Relaxed structures: amorphous SiO2/HfO2 with an oxide layer of 75% Nb and 25% U

Each slab has the added oxide between SiO2 below and HfO2 above. Learned potentials melted, quenched and relaxed it. DFT then relaxed only its middle, for up to 12 steps.

A slab (Hf24Nb6O117Si24U2), relaxed in r2SCAN:
173
Lattice="10.5 0 0 0 10.5 0 0 0 30" pbc="T T F"
O 9.397 2.346 5.238
O 8.346 4.826 5.245
O 0.727 4.237 5.272
Si 9.644 3.925 5.64
O 1.41 1.772 5.708
O 10.32 10.194 5.729
O 3.377 3.662 5.916
O 6.551 6.678 5.852
Si 10.37 1.303 6.024
Si 1.814 3.294 6.118
O 2.364 9.515 6.233
Si 7.235 5.285 6.362
O 6.019 4.172 6.507
O 4.699 8.564 6.457
Si 0.819 9.331 6.684
O 4.219 6.012 6.777
Si 5.361 7.169 6.844
Si 4.443 4.417 6.899
O 0.429 7.787 7.012
O 9.6 4.135 7.227
Si 3.451 9.07 7.361
O 9.992 1.498 7.606
O 1.483 3.366 7.716
O 7.773 5.666 7.871
O 2.749 7.837 8.199
O 0.869 9.965 8.184
Si 0.24 4.218 8.346
O 4.112 3.984 8.424
Si 1.226 7.245 8.361
O 5.928 7.349 8.372
O 4.053 10.207 8.364
O 0.948 5.666 8.457
Si 10.428 0.563 8.859
Si 7.248 6.674 9.074
O 6.411 0.516 9.328
O 9.049 10.482 9.41
Si 4.812 0.392 9.602
O 8.062 7.989 9.629
O 10.065 3.865 9.777
O 0.541 7.645 9.762
O 0.9 1.3 9.868
O 4.363 1.9 9.861
Si 3.851 3.413 9.893
Si 7.785 0.667 10.164
O 2.351 3.321 10.521
O 7.157 5.785 10.457
O 8.266 2.142 10.567
O 4.643 4.409 10.864
O 4.335 10.048 10.911
O 1.626 9.492 11.05
Si 1.559 2.045 11.14
Si 9.455 3.123 11.093
Si 8.075 8.65 11.141
Si 0.605 8.253 11.232
O 7.593 10.177 11.415
O 9.596 8.578 11.69
Si 2.961 10.048 11.779
O 0.225 2.501 11.926
O 2.526 1.101 12.048
Si 7.118 6.247 12.045
O 6.912 7.866 11.975
O 8.773 3.971 12.26
Si 4.495 5.006 12.348
O 3.643 6.383 12.33
O 1.241 7.349 12.418
O 5.991 5.406 12.811
O 8.396 6.257 13.04
O 3.228 8.992 12.991
Si 2.714 7.438 13.113
O 3.884 3.883 13.31
Nb 9.277 4.812 13.924
O 0.554 5.11 14.017
O 9.813 0.076 14.233
O 2.537 7.04 14.681
O 5.186 7.545 14.756
Si 4.041 3.455 14.873
O 4.767 0.069 14.998
O 5.472 2.776 15.171
O 7.32 0.464 15.269
O 2.845 2.436 15.27
O 8.855 3.503 15.252
U 6.022 9.268 15.264
O 9.267 6.199 15.499
Hf 0.801 6.408 15.664
O 3.834 4.798 15.757
O 7.867 8.552 15.978
U 9.429 10.48 15.956
O 0.229 8.446 16.059
Hf 4.067 6.657 16.304
O 0.224 1.779 16.458
Hf 6.136 1.709 16.688
O 6.28 6.19 16.673
O 0.486 4.594 16.828
Hf 2.224 1.724 16.947
O 4.385 8.602 16.906
Nb 9.552 3.486 17.072
Hf 8.264 6.921 17.129
O 2.063 6.897 17.184
O 8.188 1.757 17.271
O 2.157 10.245 17.306
O 6.131 10.208 17.412
O 4.252 1.264 17.488
O 8.297 4.833 17.657
O 5.83 3.502 17.758
Hf 1.167 8.608 17.892
O 9.553 10.216 17.886
Nb 6.115 5.184 18.323
Nb 4.33 9.964 18.251
O 4.287 5.927 18.42
O 9.892 7.387 18.37
O 2.514 2.79 18.613
O 7.034 7.209 18.819
O 9.878 2.568 18.927
O 3.021 8.383 19.078
Nb 8.396 0.981 19.221
O 6.653 1.597 19.186
O 3.047 0.426 19.835
O 0.701 9.107 19.93
O 5.216 9.51 19.859
O 6.953 4.745 19.983
O 7.981 9.866 20.04
O 9.999 5.272 20.162
Hf 3.365 5.822 20.25
Nb 3.044 2.518 20.368
O 4.435 4.086 20.368
Hf 10.133 7.216 20.365
Hf 6.656 8.241 20.451
Hf 6.375 3 20.619
Hf 10.478 3.489 20.623
O 1.918 4.277 20.567
Hf 2.514 9.23 20.729
O 8.407 2.092 20.959
O 1.659 6.99 21.035
O 4.78 1.805 21.114
O 1.342 1.882 21.104
O 4.848 6.97 21.053
O 8.339 7.247 21.156
O 3.125 3.089 22.697
O 6.625 3.091 22.698
O 10.119 3.093 22.699
O 3.124 8.34 22.709
O 6.626 8.342 22.71
O 10.118 8.344 22.711
O 3.126 0.562 22.894
O 6.628 0.562 22.898
O 10.126 0.564 22.898
O 3.127 5.815 22.901
O 6.629 5.816 22.902
O 10.127 5.817 22.905
Hf 1.377 1.678 23.18
Hf 4.878 1.677 23.18
Hf 8.376 1.68 23.183
Hf 1.377 6.93 23.194
Hf 4.879 6.929 23.194
Hf 8.377 6.933 23.197
Hf 3.127 4.34 24.283
Hf 6.628 4.339 24.285
Hf 10.127 4.341 24.286
Hf 3.127 9.596 24.289
Hf 6.627 9.595 24.292
Hf 10.126 9.597 24.293
O 1.378 0.243 24.711
O 4.876 0.242 24.712
O 8.377 0.244 24.714
O 1.376 3.047 24.651
O 4.877 3.046 24.652
O 8.375 3.047 24.658
O 1.38 5.488 24.717
O 4.877 5.486 24.716
O 8.379 5.489 24.718
O 1.374 8.301 24.664
O 4.876 8.3 24.666
O 8.374 8.301 24.672

A slab (Hf24Nb6O117Si24U2), relaxed in r2SCAN:
173
Lattice="10.5 0 0 0 10.5 0 0 0 30" pbc="T T F"
O 9.19 0.723 5.214
O 6.332 1.3 5.193
O 3.861 0.31 5.357
O 1.359 10.039 5.44
O 3.289 8.157 5.62
O 3.444 5.372 5.773
Si 7.74 1.018 5.968
Si 4.929 1.329 6.047
Si 2.856 9.693 6.003
Si 10.483 0.13 6.085
O 4.402 2.863 6.127
Si 3.821 6.833 6.399
O 5.456 6.79 6.416
Si 3.469 4.04 6.722
O 7.414 4.981 6.686
O 7.447 10.14 6.749
O 1.947 3.514 6.772
O 8.003 7.577 6.782
O 9.841 3.925 6.92
O 0.426 1.409 6.955
O 7.867 2.301 6.954
O 9.927 9.384 6.958
Si 6.879 6.454 7.111
Si 0.567 2.962 7.346
Si 8.284 3.799 7.382
Si 8.409 9.022 7.387
O 5.157 0.792 7.58
O 3.045 9.826 7.633
O 3.082 6.84 7.878
O 3.98 4.497 8.227
O 5.314 8.679 8.401
Si 4.472 10.071 8.406
O 6.716 6.516 8.73
O 0.556 2.949 8.964
O 8.104 3.951 8.974
Si 3.385 5.758 9.033
O 8.279 9.181 8.979
Si 5.686 7.516 9.477
O 2.081 5.209 9.736
O 4.165 10.411 9.92
O 4.458 6.544 10.031
Si 0.86 4.173 10.054
O 10.184 5.245 10.331
Si 7.518 3.745 10.481
Si 8.018 8.751 10.524
O 5.928 4.009 10.632
O 6.478 8.15 10.723
O 8.979 7.53 10.989
O 3.497 2.129 11.121
O 7.979 2.33 11.146
Si 4.276 0.725 11.306
O 8.102 10.136 11.317
O 1.025 0.346 11.366
O 1.246 3.477 11.442
O 7.981 5.038 11.435
Si 9.311 6.009 11.469
O 5.825 0.963 11.6
Si 7.397 0.994 11.924
Si 2.659 3.079 12.115
O 3.585 4.362 12.413
U 5.501 5.236 12.37
O 3.533 10.398 12.469
O 9.991 6.066 12.924
U 1.477 10.346 13.033
O 4.26 6.817 13.06
O 10.136 9.326 13.216
O 2.175 2.269 13.445
O 6.065 3.896 13.431
O 7.651 0.86 13.498
O 6.876 6.458 13.514
O 2.158 8.565 13.829
O 10.242 1.281 14.149
O 1.833 6.024 14.185
Si 0.225 5.8 14.36
Hf 8.915 10.118 14.445
O 0.061 4.155 14.596
Nb 3.241 7.264 14.552
Nb 0.884 2.531 14.943
Si 6.878 7.117 14.979
O 7.843 8.444 15.135
O 1.858 0.341 15.172
O 5.341 7.528 15.358
O 10.175 6.654 15.597
O 2.42 3.501 15.86
O 3.357 8.793 16.127
O 7.505 6.218 16.185
O 3.386 6.252 16.249
O 9.89 9.619 16.155
O 4.051 0.897 16.317
O 5.105 3.712 16.373
Si 2.837 10.331 16.37
O 0.262 2.036 16.716
O 6.761 0.969 16.898
Hf 9.063 7.701 16.935
Nb 3.23 4.509 17.122
Nb 5.207 2.091 17.263
O 8.909 3.982 17.376
Nb 4.699 7.608 17.36
O 2.076 10.364 17.825
Si 9.811 2.765 17.862
Hf 7.201 4.942 17.945
O 5.267 5.927 17.917
O 5.957 8.829 17.88
O 1.7 5.125 17.973
Hf 10.434 10.308 17.992
O 8.425 9.4 18.135
O 3.664 2.958 18.333
O 9.041 1.432 18.378
O 0.109 8.245 18.383
O 8.033 6.806 18.537
Nb 6.965 10.483 18.5
O 6.47 3.018 18.557
O 3.552 8.04 18.833
O 4.946 0.667 18.852
O 0.37 3.096 19.077
Hf 3.472 10.023 19.836
O 7.686 4.707 19.901
Hf 1.177 5.068 19.896
O 3.523 4.997 19.958
O 0.144 10.481 20.003
O 7.239 0.723 20.16
O 10.011 6.118 20.266
O 2.577 1.293 20.383
Hf 3.741 3.063 20.388
Hf 0.364 8.101 20.446
Hf 7.358 2.719 20.489
Hf 7.898 6.659 20.581
Hf 0.5 1.82 20.715
O 5.912 6.549 20.676
O 1.913 6.706 20.664
Hf 4.026 7.032 20.669
O 4.855 9.024 20.857
O 9.241 2.932 21.127
O 1.824 3.539 21.136
O 8.982 8.407 21.089
O 2.121 9.084 21.076
O 5.557 3.305 21.15
O 0.333 2.223 22.745
O 3.829 2.224 22.746
O 7.331 2.223 22.746
O 0.333 7.474 22.749
O 3.83 7.473 22.75
O 7.328 7.475 22.75
O 0.33 4.745 22.938
O 3.83 4.746 22.942
O 7.331 4.746 22.94
O 0.33 9.995 22.94
O 3.833 9.998 22.939
O 7.329 9.995 22.943
Hf 2.08 3.627 23.23
Hf 5.58 3.628 23.23
Hf 9.08 3.627 23.23
Hf 2.081 8.878 23.233
Hf 5.579 8.876 23.236
Hf 9.08 8.877 23.234
Hf 0.331 0.962 24.326
Hf 3.832 0.962 24.328
Hf 7.331 0.961 24.329
Hf 0.331 6.211 24.328
Hf 3.83 6.211 24.331
Hf 7.33 6.211 24.329
O 5.581 2.246 24.698
O 9.08 2.247 24.699
O 2.079 2.251 24.703
O 2.08 7.502 24.706
O 5.577 7.497 24.705
O 9.081 7.498 24.703
O 2.078 5.06 24.757
O 5.581 5.056 24.759
O 9.081 5.058 24.757
O 2.082 10.312 24.756
O 5.58 10.305 24.764
O 9.081 10.308 24.761

A slab (Hf24Nb6O117Si24U2), relaxed in r2SCAN:
173
Lattice="10.5 0 0 0 10.5 0 0 0 30" pbc="T T F"
O 3.067 4.83 5.307
O 5.625 4.54 5.427
O 4.667 7.1 5.375
O 2.52 8.545 5.502
O 5.421 1.825 5.687
O 1.335 2.779 5.716
Si 4.436 5.567 5.821
O 0.04 7.7 5.836
O 4.965 9.688 5.819
O 0.708 10.421 5.759
O 9.241 5.176 5.947
Si 4.02 8.399 6.111
O 3.071 0.876 6.208
O 7.597 3.036 6.186
Si 1.106 8.886 6.219
Si 1.522 1.25 6.322
Si 5.995 3.208 6.291
Si 2.011 4.146 6.349
Si 4.64 0.647 6.453
Si 10.241 6.297 6.614
O 1.077 5.396 6.803
Si 8.636 4.002 6.916
O 4.352 5.691 7.441
O 9.753 3.099 7.657
O 2.792 3.655 7.702
O 3.855 8.33 7.741
O 5.402 3.393 7.816
O 1.316 8.785 7.846
O 1.115 1.322 7.867
O 5.012 0.699 8.037
O 9.558 6.74 8.034
O 7.817 4.798 8.073
Si 4.153 4.334 8.3
Si 10.461 2.067 8.675
Si 2.661 8.774 8.763
Si 8.626 5.834 9.002
O 9.39 1.017 9.303
Si 4.644 0.194 9.525
O 3.085 10.187 9.472
O 0.696 2.917 9.884
O 4.033 4.541 9.891
O 9.557 4.88 9.902
O 2.455 7.645 9.875
O 7.678 6.612 10.055
O 5.461 9.351 10.056
O 9.548 8.074 10.496
O 4.997 1.305 10.68
Si 10.155 3.73 10.828
Si 9.036 0.998 10.9
O 7.488 0.68 11.208
O 9.203 2.533 11.364
Si 8.305 7.382 11.412
Si 3.903 4.832 11.489
Si 2.54 7.537 11.482
Si 5.35 8.88 11.601
O 10.078 10.465 11.623
O 2.76 5.961 11.782
Si 10.207 8.855 11.796
Si 6.064 1.041 11.928
O 6.554 7.746 11.899
O 5.409 5.337 11.951
O 3.943 8.222 11.96
O 1.22 8.303 12.058
O 10.419 4.582 12.191
O 3.567 3.546 12.431
O 7.991 5.961 12.555
O 5.636 10.104 12.598
O 9.001 8.237 12.73
Si 6.346 6.304 12.813
O 6.055 2.147 13.109
Si 9.339 4.709 13.316
O 8.353 3.51 13.581
O 3.528 1.215 13.902
O 5.775 6.634 14.248
O 8.502 0.792 14.339
U 4.193 2.859 14.368
O 2.64 7.719 14.377
O 10.057 5.434 14.504
O 0.249 9.592 14.732
O 3.622 5.007 14.915
Hf 7.469 2.424 15.02
O 5.832 3.806 15.304
Nb 4.043 6.719 15.436
Nb 9.632 0.302 15.681
O 5.605 1.291 15.706
Nb 1.462 8.385 15.658
O 4.728 8.928 15.765
O 8.337 4.017 16.026
O 0.514 1.704 16.086
Nb 4.198 0.053 16.25
O 3.151 2.132 16.2
O 0.028 7.278 16.209
O 2.345 9.98 16.317
Hf 10.013 5.168 16.502
O 1.454 4.278 16.682
O 8.463 1.632 16.758
O 2.601 7.102 16.776
O 8.881 9.486 16.768
Hf 6.773 5.009 16.853
O 8.339 6.298 16.948
O 5.239 6.505 16.912
U 1.602 2.552 17.573
Hf 9.18 7.898 17.899
O 9.981 3.539 18.075
O 4.301 0.307 18.166
O 0.638 8.741 18.243
O 6.892 3.29 18.261
O 3.682 2.967 18.521
O 0.113 6.116 18.481
O 6.972 8.259 18.523
O 10.486 0.997 18.564
Nb 8.777 1.885 18.729
O 6.693 5.732 18.698
O 3.781 8.306 18.665
O 7.138 0.755 18.777
Hf 5.375 1.985 18.935
O 3.672 5.838 18.862
Hf 1.994 7.167 18.881
Nb 5.372 7.204 19.046
O 1.57 3.449 19.603
O 9.077 8.703 19.823
Hf 10.423 4.694 19.979
Hf 0.325 9.915 19.99
Hf 3.417 4.339 20.075
Hf 7.259 9.666 20.058
Hf 3.643 9.806 20.088
O 8.735 3.215 20.157
Hf 7.072 4.504 20.175
O 2.005 0.591 20.433
O 5.32 3.401 20.39
O 1.929 8.56 20.369
O 5.444 8.632 20.425
O 8.924 0.62 20.483
O 5.24 0.7 20.541
O 1.735 5.808 20.52
O 8.77 5.758 20.558
O 5.439 6.031 20.63
O 0.107 4.712 22.193
O 3.604 4.71 22.194
O 7.104 4.711 22.192
O 0.106 9.962 22.191
O 3.604 9.96 22.192
O 7.106 9.961 22.189
O 0.107 1.989 22.386
O 3.606 1.988 22.387
O 7.105 1.988 22.385
O 0.107 7.238 22.386
O 3.606 7.237 22.389
O 7.107 7.237 22.385
Hf 1.855 0.875 22.676
Hf 5.355 0.875 22.675
Hf 8.856 0.876 22.674
Hf 1.855 6.124 22.678
Hf 5.356 6.124 22.677
Hf 8.857 6.125 22.677
Hf 0.107 3.46 23.775
Hf 3.606 3.46 23.777
Hf 7.106 3.46 23.776
Hf 0.106 8.712 23.776
Hf 3.607 8.71 23.776
Hf 7.107 8.71 23.773
O 8.856 4.754 24.149
O 1.854 10.005 24.15
O 5.357 10.006 24.149
O 8.854 10.005 24.147
O 1.857 2.313 24.2
O 5.356 2.314 24.2
O 8.855 2.313 24.199
O 1.853 4.755 24.152
O 5.356 4.756 24.152
O 1.856 7.564 24.202
O 5.357 7.565 24.199
O 8.856 7.563 24.201

A slab (Hf24Nb6O117Si24U2), relaxed in r2SCAN:
173
Lattice="10.5 0 0 0 10.5 0 0 0 30" pbc="T T F"
O 4.816 9.271 5.251
O 5.303 1.534 5.377
O 2.946 6.941 5.474
O 7.318 10.379 5.462
O 1.127 8.597 5.565
O 5.71 4.229 5.678
Si 5.718 0.02 5.825
O 1.994 0.681 5.895
O 0.053 6.23 6.041
O 5.503 6.865 5.959
Si 4.252 7.87 5.967
O 3.381 3.003 6.225
O 7.854 5.862 6.177
Si 1.434 7.113 6.16
O 9.991 10.393 6.168
O 0.699 2.908 6.335
Si 5.011 2.874 6.259
Si 1.025 9.971 6.394
Si 8.499 0.38 6.474
O 8.59 2.023 6.452
Si 6.28 5.552 6.466
Si 2.096 2.129 6.651
Si 9.253 5.872 7.009
Si 9.8 2.844 7.182
O 5.594 0.103 7.448
O 3.852 8.416 7.434
O 9.397 4.352 7.548
O 5.571 2.79 7.804
O 1.685 7.072 7.78
O 1.512 9.627 7.924
O 8.112 10.235 7.918
O 6.005 5.307 8.067
O 2.183 1.842 8.255
O 9.069 6.907 8.273
Si 2.499 8.381 8.315
O 10.091 1.973 8.518
Si 6.66 10.375 8.63
Si 5.738 3.947 8.943
Si 0.985 1.737 9.329
O 6.165 8.946 9.315
O 7.111 3.855 9.775
O 6.935 0.853 9.898
O 4.444 4.129 9.909
Si 9.274 7.222 9.856
O 2.373 8.561 9.926
O 0.914 0.361 10.113
O 5.021 6.592 10.136
O 10.141 8.577 10.152
Si 6.167 7.743 10.407
O 1.242 2.852 10.455
O 10.231 6.071 10.511
O 7.753 7.269 10.469
Si 1.033 9.34 10.545
O 2.432 5.804 10.613
Si 4.018 5.467 10.755
O 9.303 3.304 11.099
Si 7.748 3.65 11.227
Si 7.316 0.912 11.505
Si 1.035 5.87 11.464
Si 0.284 3.134 11.726
O 6.947 2.438 11.923
O 5.583 8.171 11.853
O 8.787 0.556 12.08
O 1.289 9.45 12.147
O 6.274 0.025 12.303
O 0.822 4.528 12.325
O 7.563 4.887 12.267
O 4.208 5.173 12.368
O 1.09 6.974 12.63
O 0.371 2.065 12.909
Si 6.15 9.112 13.033
Si 0.967 8.41 13.335
O 7.358 8.293 13.653
O 10.038 8.771 13.976
U 9.72 0.796 14.092
Nb 7.789 4.557 14.121
Nb 4.185 4.959 14.242
O 5.098 9.553 14.21
O 8.598 2.977 14.334
O 3.901 3.071 14.427
O 4.502 6.977 14.521
O 8.925 5.906 14.565
O 2.066 8.363 14.556
O 1.074 0.388 14.672
O 5.969 4.638 14.775
O 8.093 0.023 14.86
Hf 8.559 7.844 15.127
Nb 3.846 8.553 15.155
O 2.735 5.433 15.411
Nb 4.444 1.872 15.845
O 3.375 0.288 15.894
O 6.129 1.28 15.868
O 6.895 6.83 16.028
O 9.844 0.96 16.263
O 10.323 7.289 16.371
Hf 1.398 0.519 16.715
U 1.614 6.444 16.934
O 8.252 8.818 16.938
Hf 7.856 0.592 16.987
O 0.681 4.823 16.991
O 3.693 8.253 16.989
O 1.559 2.374 17.232
O 4.368 2.99 17.274
O 0.886 9.242 17.539
O 7.924 2.412 17.655
Nb 6.888 6.702 17.835
Nb 9.802 8.476 18.211
O 6.295 4.959 18.339
O 6.145 0.09 18.496
O 2.835 0.194 18.522
O 2.794 5.249 18.499
O 8.656 6.637 18.45
O 9.214 10.367 18.561
Hf 1.161 3.574 18.719
O 5.822 7.887 18.673
O 0.847 6.887 18.756
Hf 4.359 9.351 18.811
Hf 4.523 3.971 19.085
O 9.771 4.29 19.09
Hf 7.861 3.612 19.236
O 2.931 2.89 19.748
O 0.596 1.929 19.777
O 5.886 2.797 19.848
O 3.335 8.066 19.883
O 9.693 8.173 20.056
Hf 2.451 1.001 20.32
Hf 9.665 6.07 20.308
Hf 9.66 0.565 20.407
Hf 6.399 0.899 20.358
O 8.232 2.05 20.371
Hf 2.713 6.32 20.399
O 4.446 0.028 20.648
O 4.274 5.158 20.726
O 8.024 5.063 20.799
O 0.993 5.215 20.808
O 7.868 10.145 20.914
O 0.977 10.226 20.895
O 2.684 1.016 22.494
O 6.18 1.013 22.495
O 9.685 1.012 22.5
O 2.686 6.266 22.501
O 6.182 6.263 22.504
O 9.681 6.262 22.504
O 2.679 3.739 22.696
O 6.18 3.738 22.695
O 9.685 3.735 22.695
O 2.68 8.991 22.699
O 6.183 8.985 22.694
O 9.682 8.986 22.691
Hf 0.932 4.851 22.988
Hf 4.431 4.853 22.989
Hf 7.934 4.852 22.986
Hf 0.931 10.102 22.98
Hf 4.433 10.1 22.982
Hf 7.931 10.101 22.981
Hf 2.681 2.263 24.081
Hf 6.18 2.265 24.079
Hf 9.682 2.266 24.082
Hf 2.681 7.516 24.085
Hf 6.183 7.514 24.086
Hf 9.682 7.518 24.083
O 0.939 0.97 24.454
O 4.433 0.97 24.453
O 7.925 0.973 24.451
O 0.93 3.41 24.514
O 4.428 3.41 24.509
O 7.933 3.412 24.506
O 0.938 6.223 24.457
O 4.432 6.219 24.463
O 7.934 6.222 24.459
O 0.927 8.663 24.508
O 4.433 8.66 24.507
O 7.933 8.664 24.507

A slab (Hf24Nb6O117Si24U2), relaxed in r2SCAN:
173
Lattice="10.5 0 0 0 10.5 0 0 0 30" pbc="T T F"
O 3.835 1.949 5.291
O 5.42 7.312 5.29
O 4.566 9.791 5.373
O 4.214 4.76 5.538
O 7.179 9.641 5.451
O 2.009 0.063 5.725
O 2.869 7.014 5.829
O 0.617 8.298 5.782
O 9.753 10.49 5.783
Si 3.579 0.453 5.934
O 0.619 5.64 5.917
Si 5.799 8.831 5.856
Si 4.319 6.324 6.033
O 7.817 1.751 6.14
Si 3.627 3.347 6.137
Si 8.202 0.136 6.263
O 2.006 3.444 6.315
Si 0.658 9.84 6.279
O 9.778 3.491 6.425
Si 1.352 7.005 6.377
Si 0.667 4.243 6.747
Si 8.435 2.931 7.125
O 5.976 8.555 7.449
O 3.978 0.544 7.512
O 4.425 3.103 7.533
O 7.401 4.099 7.648
O 4.625 6.351 7.636
O 0.725 9.852 7.888
O 8.092 10.269 7.858
O 1.272 7.04 8.011
O 9.264 6.104 8.084
O 0.771 4.534 8.346
Si 4.677 1.736 8.371
O 8.822 2.155 8.492
Si 5.634 7.336 8.462
Si 7.971 5.275 8.637
O 6.238 1.427 8.695
Si 0.252 6.011 8.776
Si 7.788 0.97 8.906
O 6.863 6.361 8.912
Si 1.031 9.71 9.478
O 4.887 7.98 9.732
O 2.313 8.768 9.815
O 4.148 1.777 9.909
O 8.409 4.639 10.056
O 10.124 9.206 10.161
O 1.339 0.62 10.258
O 7.989 0.416 10.361
O 0.081 6.094 10.383
Si 3.693 8.572 10.661
Si 9.062 9.998 11.123
Si 9.326 5.381 11.18
O 4.161 10.007 11.257
Si 4.451 1.094 11.357
O 2.941 4.528 11.701
Si 0.943 0.876 11.826
O 3.494 7.482 11.853
O 9.87 0.566 12.026
O 8.418 6.443 11.953
O 8.16 8.996 11.954
O 5.883 1.247 12.123
O 1.137 2.449 12.179
O 9.779 4.255 12.218
O 3.563 1.967 12.377
Si 2.538 3.189 12.532
Si 8.019 7.687 12.872
O 1.652 10.361 12.86
Nb 3.05 5.999 12.984
O 6.417 7.574 13.268
O 7.941 1.845 13.533
O 1.474 6.357 13.486
Si 6.479 1.189 13.625
Nb 9.128 3.323 13.752
O 2.544 3.871 14.021
O 8.926 7.874 14.176
O 6.53 10.165 14.194
O 3.924 9.313 14.392
O 4.38 6.046 14.527
O 8.212 4.492 14.598
Nb 5.609 8.56 14.667
O 2.613 1.361 14.945
O 5.7 1.988 14.857
O 0.012 2.786 14.903
U 1.954 10.134 14.956
O 1.323 8.49 15.169
Hf 1.686 3.322 15.772
O 9.908 10.315 15.914
O 6.889 8.255 16.016
Hf 8.892 8.528 16.022
O 6.066 4.324 16.443
Nb 4.688 5.624 16.377
O 4.44 7.722 16.374
Nb 5.956 2.429 16.683
O 3.373 4.464 16.66
O 0.776 4.825 16.657
O 1.273 1.646 17.015
O 7.628 1.727 17.041
O 9.821 7.119 16.976
O 3.077 9.808 17.133
O 4.354 1.746 17.433
Si 10.179 5.64 17.48
Hf 9.494 0.748 17.611
O 8.837 4.741 17.627
O 8.341 9.616 17.923
Nb 3.916 8.171 18.143
O 5.206 6.364 18.271
O 2.545 6.913 18.267
U 2.581 0.878 18.419
O 0.604 10.279 18.565
O 6.166 3.031 18.838
O 9.598 2.46 18.893
O 5.525 9.2 18.877
O 0.263 5.861 19.066
Hf 8.032 3.877 19.152
O 2.039 2.599 19.26
O 2.933 9.508 19.547
O 7.766 5.941 19.715
Hf 7.64 9.441 19.825
Hf 2.358 6.115 20.085
O 9.121 0.209 20.208
O 4.073 1.146 20.227
O 3.998 4.756 20.213
Hf 5.728 6.167 20.241
O 4.01 7.445 20.341
Hf 4.92 2.987 20.401
O 9.173 8.167 20.409
Hf 0.251 9.568 20.415
Hf 0.332 2.737 20.458
Hf 4.696 9.714 20.626
Hf 9.582 6.184 20.651
O 9.262 4.131 20.762
O 6.477 0.353 20.855
O 1.205 7.625 20.943
O 1.16 0.852 20.997
O 6.447 4.251 20.992
O 1.365 4.46 20.997
O 6.49 7.98 20.969
O 0.022 2.557 22.595
O 5.268 2.573 22.593
O 0.026 6.06 22.596
O 5.271 6.063 22.594
O 0.019 9.566 22.589
O 5.27 9.56 22.586
O 2.547 2.567 22.793
O 7.796 2.566 22.788
O 2.55 6.064 22.789
O 7.801 6.061 22.783
O 2.547 9.565 22.782
O 7.793 9.562 22.793
Hf 1.431 0.814 23.075
Hf 6.684 0.815 23.075
Hf 1.434 4.315 23.081
Hf 6.68 4.315 23.078
Hf 1.434 7.815 23.073
Hf 6.683 7.81 23.075
Hf 4.018 2.566 24.179
Hf 9.268 2.562 24.177
Hf 4.019 6.065 24.179
Hf 9.267 6.061 24.176
Hf 4.017 9.564 24.17
Hf 9.27 9.562 24.174
O 0.061 0.81 24.549
O 5.31 0.816 24.542
O 0.061 7.817 24.543
O 5.311 7.815 24.546
O 2.87 0.813 24.601
O 8.121 0.815 24.602
O 0.06 4.31 24.551
O 2.87 4.318 24.61
O 5.311 4.318 24.553
O 8.12 4.315 24.605
O 2.87 7.818 24.6
O 8.121 7.808 24.602
